Relaxed crystal structures

Cu2SiTe2Se (Cmc21), relaxed in r2SCAN:
{"group": "Cmc2_1", "cell": {"a": 12.321, "b": 7.02, "c": 6.691}, "sites": [["Cu", "8b", 0.156, 0.1745, 0], ["Si", "4a", 0, 0.3457, 0.4966], ["Te", "8b", 0.1652, 0.1727, 0.38], ["Se", "4a", 0, 0.3401, 0.8652]]}

Li2SiTe2Se (Cmc21), relaxed in r2SCAN:
{"group": "Cmc2_1", "cell": {"a": 13.505, "b": 7.542, "c": 6.511}, "sites": [["Li", "8b", 0.1543, 0.1606, 0.99], ["Si", "4a", 0, 0.3533, 0.5128], ["Te", "8b", 0.1538, 0.2025, 0.4121], ["Se", "4a", 0, 0.3571, 0.881]]}

NaMgSiTeSe2 (C2/m), relaxed in r2SCAN:
{"group": "C2/m", "cell": {"a": 6.862, "b": 11.613, "c": 7.836, "beta": 102.92}, "sites": [["Na", "4h", 0, 0.1998, 0.5], ["Mg", "4g", 0, 0.3263, 0], ["Si", "4i", 0.0515, 0, 0.1494], ["Te", "4i", 0.734, 0, 0.2574], ["Se", "8j", 0.2282, 0.167, 0.2158]]}

Na2SiTeSe2 (Cmc21), relaxed in r2SCAN:
{"group": "Cmc2_1", "cell": {"a": 13.197, "b": 8.216, "c": 6.87}, "sites": [["Na", "8b", 0.1703, 0.1377, 0.99], ["Si", "4a", 0, 0.331, 0.4676], ["Se", "8b", 0.1432, 0.2005, 0.3982], ["Te", "4a", 0, 0.375, 0.8421]]}

Li2MgSi2Te2Se4 (P1), relaxed in r2SCAN:
{"group": "P1", "cell": {"a": 7.046, "b": 7.183, "c": 6.716, "alpha": 90.22, "beta": 89.33, "gamma": 120.68}, "sites": [["Li", "1a", 0.644, 0.674, 0.51], ["Li", "1a", 0.3639, 0.006, 0.4991], ["Mg", "1a", 0.3318, 0.2891, 0.0005], ["Si", "1a", -0.0138, 0.2952, 0.4605], ["Si", "1a", -0.0189, 0.6457, 0.9624], ["Te", "1a", -0.0504, 0.2894, 0.8474], ["Te", "1a", -0.0064, 0.6377, 0.3481], ["Se", "1a", 0.3141, 0.3209, 0.3844], ["Se", "1a", 0.6934, 0.009, 0.3408], ["Se", "1a", 0.674, 0.6483, 0.8852], ["Se", "1a", 0.3055, 0.936, 0.8741]]}

Li2ZnSi2Te2Se4 (P1), relaxed in r2SCAN:
{"group": "P1", "cell": {"a": 7.007, "b": 7.111, "c": 6.679, "alpha": 90.76, "beta": 89.29, "gamma": 121.15}, "sites": [["Li", "1a", 0.644, 0.674, 0.51], ["Li", "1a", 0.3707, 0.0179, 0.5003], ["Zn", "1a", 0.3227, 0.2923, 0.0002], ["Si", "1a", -0.0108, 0.2969, 0.4568], ["Si", "1a", -0.023, 0.6471, 0.966], ["Te", "1a", -0.0359, 0.2944, 0.848], ["Te", "1a", -0.0031, 0.6437, 0.3515], ["Se", "1a", 0.3163, 0.3228, 0.3695], ["Se", "1a", 0.6897, 0.0061, 0.3395], ["Se", "1a", 0.6588, 0.6325, 0.8855], ["Se", "1a", 0.2982, 0.9525, 0.8763]]}

Li2Mg2Si3Te3Se6 (P1), relaxed in r2SCAN:
{"group": "P1", "cell": {"a": 7.025, "b": 21.536, "c": 6.695, "alpha": 89.95, "beta": 90.02, "gamma": 120.79}, "sites": [["Li", "1a", 0.356, 0.442, 0.005], ["Li", "1a", 0.6225, 0.9781, 0.0051], ["Li", "1a", 0.3428, 0.6713, 0.5141], ["Li", "1a", 0.6397, 0.2249, 0.5114], ["Mg", "1a", 0.3639, 0.1046, 0.0109], ["Mg", "1a", 0.6645, 0.6557, 0.0132], ["Mg", "1a", 0.3793, 0.3489, 0.5089], ["Mg", "1a", 0.6554, 0.8883, 0.5042], ["Si", "1a", 0.0064, 0.1023, 0.4571], ["Si", "1a", 0.0007, 0.439, 0.4759], ["Si", "1a", 0.0099, 0.775, 0.4664], ["Si", "1a", 0.0044, 0.2244, 0.9576], ["Si", "1a", 0.0074, 0.5548, 0.9766], ["Si", "1a", 0.0045, 0.8908, 0.9647], ["Te", "1a", -0.0101, 0.1073, 0.8467], ["Te", "1a", -0.0368, 0.4353, 0.8589], ["Te", "1a", 0.0505, 0.7857, 0.8535], ["Te", "1a", -0.0019, 0.2152, 0.3473], ["Te", "1a", -0.0297, 0.5457, 0.3602], ["Te", "1a", 0.046, 0.8949, 0.3506], ["Se", "1a", 0.3187, 0.1034, 0.3925], ["Se", "1a", 0.3281, 0.4516, 0.3858], ["Se", "1a", 0.3144, 0.7772, 0.3548], ["Se", "1a", 0.6782, 0.0068, 0.3781], ["Se", "1a", 0.6963, 0.3388, 0.3577], ["Se", "1a", 0.6976, 0.6726, 0.3964], ["Se", "1a", 0.6947, 0.2243, 0.8863], ["Se", "1a", 0.7043, 0.5541, 0.8601], ["Se", "1a", 0.6733, 0.8755, 0.8862], ["Se", "1a", 0.3327, 0.3202, 0.8878], ["Se", "1a", 0.3194, 0.6579, 0.8944], ["Se", "1a", 0.3118, 0.9896, 0.8493]]}

Li2ZnSi2Te2Se4 (Fdd2), relaxed in r2SCANh:
{"group": "Fdd2", "cell": {"a": 8.434, "b": 25.196, "c": 10.604}, "sites": [["Li", "16b", 0.2179, 0.0787, 0.25], ["Zn", "8a", 0, 0, 0.9752], ["Si", "16b", 0.7554, 0.0809, 0.235], ["Te", "16b", 0.5056, 0.0811, 0.102], ["Se", "16b", 0.9734, 0.0806, 0.109], ["Se", "16b", 0.2514, 0.0099, 0.863]]}

Li2CdSi2Te2Se4 (Fdd2), relaxed in r2SCANh:
{"group": "Fdd2", "cell": {"a": 8.437, "b": 25.307, "c": 11.007}, "sites": [["Li", "16b", 0.2195, 0.0765, 0.25], ["Cd", "8a", 0, 0, 0.9764], ["Si", "16b", 0.7619, 0.0835, 0.2388], ["Te", "16b", 0.5115, 0.0808, 0.1102], ["Se", "16b", 0.9774, 0.0863, 0.1159], ["Se", "16b", 0.2699, 0.012, 0.8591]]}

Li4Mg2GeSi3Te4Se8 (P1), relaxed in r2SCANh:
{"group": "P1", "cell": {"a": 6.911, "b": 6.905, "c": 13.345, "alpha": 101.15, "beta": 78.82, "gamma": 75.36}, "sites": [["Li", "1a", 0.3895, 0.1105, 0.1548], ["Li", "1a", 0.1118, 0.3891, 0.8441], ["Li", "1a", 0.7944, 0.2048, 0.3458], ["Li", "1a", 0.2099, 0.7933, 0.654], ["Mg", "1a", 0.9809, 0.9741, -0.002], ["Mg", "1a", 0.2289, 0.2276, 0.4998], ["Ge", "1a", 0.9109, 0.5608, 0.1657], ["Si", "1a", 0.5616, 0.9137, 0.8348], ["Si", "1a", 0.3281, 0.6459, 0.3357], ["Si", "1a", 0.6466, 0.3283, 0.6649], ["Te", "1a", 0.5238, 0.6789, 0.1612], ["Te", "1a", 0.6812, 0.5347, 0.8369], ["Te", "1a", 0.9463, 0.7699, 0.343], ["Te", "1a", 0.77, 0.9476, 0.663], ["Se", "1a", 0.0051, 0.2093, 0.168], ["Se", "1a", 0.2243, 0.0027, 0.8307], ["Se", "1a", 0.4211, 0.3043, 0.3321], ["Se", "1a", 0.3058, 0.4201, 0.6674], ["Se", "1a", 0.119, 0.6081, 0.0186], ["Se", "1a", 0.6123, 0.1056, 0.9772], ["Se", "1a", 0.3845, 0.8375, 0.4766], ["Se", "1a", 0.839, 0.3802, 0.5229]]}

Li4Mg2GeSi3Te4S8 (P1), relaxed in r2SCANh:
{"group": "P1", "cell": {"a": 6.692, "b": 6.692, "c": 12.912, "alpha": 101.24, "beta": 78.78, "gamma": 75.55}, "sites": [["Li", "1a", 0.3895, 0.1105, 0.1548], ["Li", "1a", 0.1476, 0.3527, 0.8358], ["Li", "1a", 0.7997, 0.1992, 0.3375], ["Li", "1a", 0.2414, 0.7615, 0.6545], ["Mg", "1a", 0.9914, 0.9493, 0.9942], ["Mg", "1a", 0.2395, 0.2022, 0.4961], ["Ge", "1a", 0.9182, 0.534, 0.1548], ["Si", "1a", 0.5699, 0.8866, 0.8381], ["Si", "1a", 0.3296, 0.6248, 0.3392], ["Si", "1a", 0.6621, 0.2941, 0.6541], ["Te", "1a", 0.5175, 0.6603, 0.1572], ["Te", "1a", 0.6989, 0.4943, 0.8335], ["Te", "1a", 0.9399, 0.7509, 0.3399], ["Te", "1a", 0.7878, 0.9066, 0.6588], ["S", "1a", 0.0124, 0.1932, 0.1591], ["S", "1a", 0.2448, -0.0262, 0.8322], ["S", "1a", 0.4231, 0.294, 0.3338], ["S", "1a", 0.3318, 0.3858, 0.6582], ["S", "1a", 0.1128, 0.5854, 0.0113], ["S", "1a", 0.6248, 0.0646, 0.976], ["S", "1a", 0.3754, 0.817, 0.4757], ["S", "1a", 0.8545, 0.3358, 0.5164]]}

Li2BeSi2Te2Se4 (Fdd2), relaxed in r2SCANh:
{"group": "Fdd2", "cell": {"a": 8.453, "b": 25.202, "c": 10.07}, "sites": [["Li", "16b", 0.2162, 0.0808, 0.25], ["Be", "8a", 0, 0, 0.9736], ["Si", "16b", 0.7495, 0.0779, 0.2283], ["Te", "16b", 0.5006, 0.082, 0.0888], ["Se", "16b", 0.9711, 0.0744, 0.0993], ["Se", "16b", 0.2291, 0.0077, 0.8649]]}

Li4Mg2GeSi3Te4S8 (P1), relaxed in r2SCAN:
{"group": "P1", "cell": {"a": 6.702, "b": 6.702, "c": 12.931, "alpha": 101.25, "beta": 78.76, "gamma": 75.56}, "sites": [["Li", "1a", 0.3895, 0.1105, 0.1548], ["Li", "1a", 0.1473, 0.3518, 0.8351], ["Li", "1a", 0.7998, 0.1993, 0.3373], ["Li", "1a", 0.2421, 0.7611, 0.6545], ["Mg", "1a", 0.9919, 0.9484, 0.994], ["Mg", "1a", 0.2397, 0.2018, 0.4959], ["Ge", "1a", 0.9176, 0.5335, 0.1543], ["Si", "1a", 0.5701, 0.8862, 0.8383], ["Si", "1a", 0.3293, 0.6246, 0.3393], ["Si", "1a", 0.6625, 0.2932, 0.6536], ["Te", "1a", 0.5159, 0.6591, 0.1564], ["Te", "1a", 0.699, 0.4931, 0.8336], ["Te", "1a", 0.939, 0.7509, 0.3402], ["Te", "1a", 0.7886, 0.9051, 0.6584], ["S", "1a", 0.0129, 0.1917, 0.1587], ["S", "1a", 0.2452, 0.9733, 0.8324], ["S", "1a", 0.423, 0.2939, 0.3341], ["S", "1a", 0.3323, 0.385, 0.6575], ["S", "1a", 0.1135, 0.5847, 0.0105], ["S", "1a", 0.6256, 0.0639, 0.976], ["S", "1a", 0.3754, 0.8171, 0.4756], ["S", "1a", 0.8552, 0.335, 0.5161]]}

Li4Mg2GeSi3Te4S8 (P1), relaxed in r2SCAN:
{"group": "P1", "cell": {"a": 6.669, "b": 6.661, "c": 13.184, "alpha": 103.08, "beta": 78.48, "gamma": 76.66}, "sites": [["Li", "1a", 0.3895, 0.1105, 0.1548], ["Li", "1a", 0.0824, 0.3563, 0.8104], ["Li", "1a", 0.797, 0.2152, 0.3428], ["Li", "1a", 0.2388, 0.7829, 0.6481], ["Mg", "1a", 0.9877, 0.984, 0.9883], ["Mg", "1a", 0.2384, 0.2257, 0.4955], ["Ge", "1a", 0.9235, 0.5412, 0.1635], ["Si", "1a", 0.5678, 0.8994, 0.8297], ["Si", "1a", 0.3315, 0.6411, 0.3413], ["Si", "1a", 0.6512, 0.3453, 0.6609], ["Te", "1a", 0.5269, 0.6641, 0.1605], ["Te", "1a", 0.1576, 0.5734, -0.0055], ["Te", "1a", 0.9399, 0.7671, 0.3489], ["Te", "1a", 0.7885, 0.9568, 0.6633], ["S", "1a", 0.0085, 0.196, 0.163], ["S", "1a", 0.2447, 0.9854, 0.8236], ["S", "1a", 0.422, 0.3085, 0.335], ["S", "1a", 0.324, 0.4155, 0.659], ["S", "1a", 0.6863, 0.5491, 0.8074], ["S", "1a", 0.6196, 0.0628, 0.9724], ["S", "1a", 0.38, 0.8416, 0.4763], ["S", "1a", 0.85, 0.3698, 0.5225]]}

Li4Mg2GeSi3Te4S8 (P1), relaxed in r2SCAN:
{"group": "P1", "cell": {"a": 6.561, "b": 6.677, "c": 13.374, "alpha": 102.14, "beta": 78.29, "gamma": 77.44}, "sites": [["Li", "1a", 0.41, 0.1105, 0.1548], ["Li", "1a", 0.0392, 0.4038, 0.8098], ["Li", "1a", 0.7385, 0.2551, 0.3618], ["Li", "1a", 0.2134, 0.8229, 0.6337], ["Mg", "1a", 0.9543, 0.9975, 0.9627], ["Mg", "1a", 0.1972, 0.2801, 0.4909], ["Ge", "1a", 0.8666, 0.5986, 0.1657], ["Si", "1a", 0.5282, 0.9382, 0.8205], ["Si", "1a", 0.3129, 0.695, 0.3313], ["Si", "1a", 0.6081, 0.3925, 0.6582], ["Te", "1a", -0.0332, 0.2065, 0.1622], ["Te", "1a", 0.1157, 0.611, 0.9954], ["Te", "1a", 0.9137, 0.8116, 0.3437], ["Te", "1a", 0.7516, 1.0059, 0.658], ["S", "1a", 0.4986, 0.7273, 0.1844], ["S", "1a", 0.2063, 1.0249, 0.8075], ["S", "1a", 0.3853, 0.3687, 0.3333], ["S", "1a", 0.2779, 0.4613, 0.6548], ["S", "1a", 0.641, 0.5918, 0.8024], ["S", "1a", 0.5779, 0.0943, 0.9618], ["S", "1a", 0.3483, 0.8973, 0.4667], ["S", "1a", 0.806, 0.4287, 0.523]]}
